Relaxed point defects in NiZnAs (P4/nmm)

Each is one defect in a periodic cell, named by the atoms that it adds and removes. Nearby atoms may have rearranged, and its site needn't be the most stable one. Unless it was free, the lattice is the bulk crystal's, which may come from another functional.

One interstitial H atom (As16HNi16Zn16), relaxed in r2SCAN with the lattice free:
49
Lattice="-7.9472 0 -5.5115 0 7.8965 5.5115 0 7.8965 -5.5115" pbc="T T T"
Zn -6.954 8.774 -9.414
Zn -4.965 6.897 -7.121
As -6.954 8.886 -6.955
As -6.954 4.922 -6.922
Ni -3.07 10.854 -5.555
Ni -4.962 4.92 -5.51
Ni -6.954 6.94 -5.53
Ni -2.98 6.906 -5.522
Ni -4.978 8.878 -5.518
Ni -6.954 10.854 -5.51
Ni -4.978 12.831 -5.518
Ni -6.954 14.768 -5.53
Ni -6.954 2.958 -5.341
As -4.807 2.958 -4.1
As -4.962 6.904 -4.087
As -0.998 6.907 -4.087
As -4.985 10.854 -4.077
As -1.153 10.854 -4.1
As -4.962 14.804 -4.087
Zn -2.953 4.949 -3.916
Zn -6.954 5.038 -3.902
Zn -6.954 8.882 -3.894
Zn -3.007 8.862 -3.916
Zn -6.954 12.826 -3.894
Zn -3.007 12.846 -3.916
H -6.954 2.958 -3.834
Zn -4.996 2.958 -1.632
Zn -0.985 2.958 -1.59
Zn -4.965 6.915 -1.609
Zn -0.995 6.897 -1.609
Zn -4.975 10.854 -1.59
Zn -0.964 10.854 -1.632
As -2.981 0.979 -1.439
As -6.954 4.926 -1.443
As -2.981 4.936 -1.439
As -6.954 8.889 -1.41
As -2.979 8.876 -1.439
As -2.979 12.832 -1.439
Ni -0.998 0.995 0.001
Ni -0.998 4.92 0.001
Ni -2.98 6.906 -0.011
Ni -4.962 8.892 0.001
Ni -0.982 8.878 -0.006
Ni -2.89 10.854 -0.043
Ni -0.982 12.831 -0.006
As -0.998 6.904 1.424
As -0.975 10.854 1.435
Zn -2.953 8.862 1.595
Zn -0.995 6.915 3.902
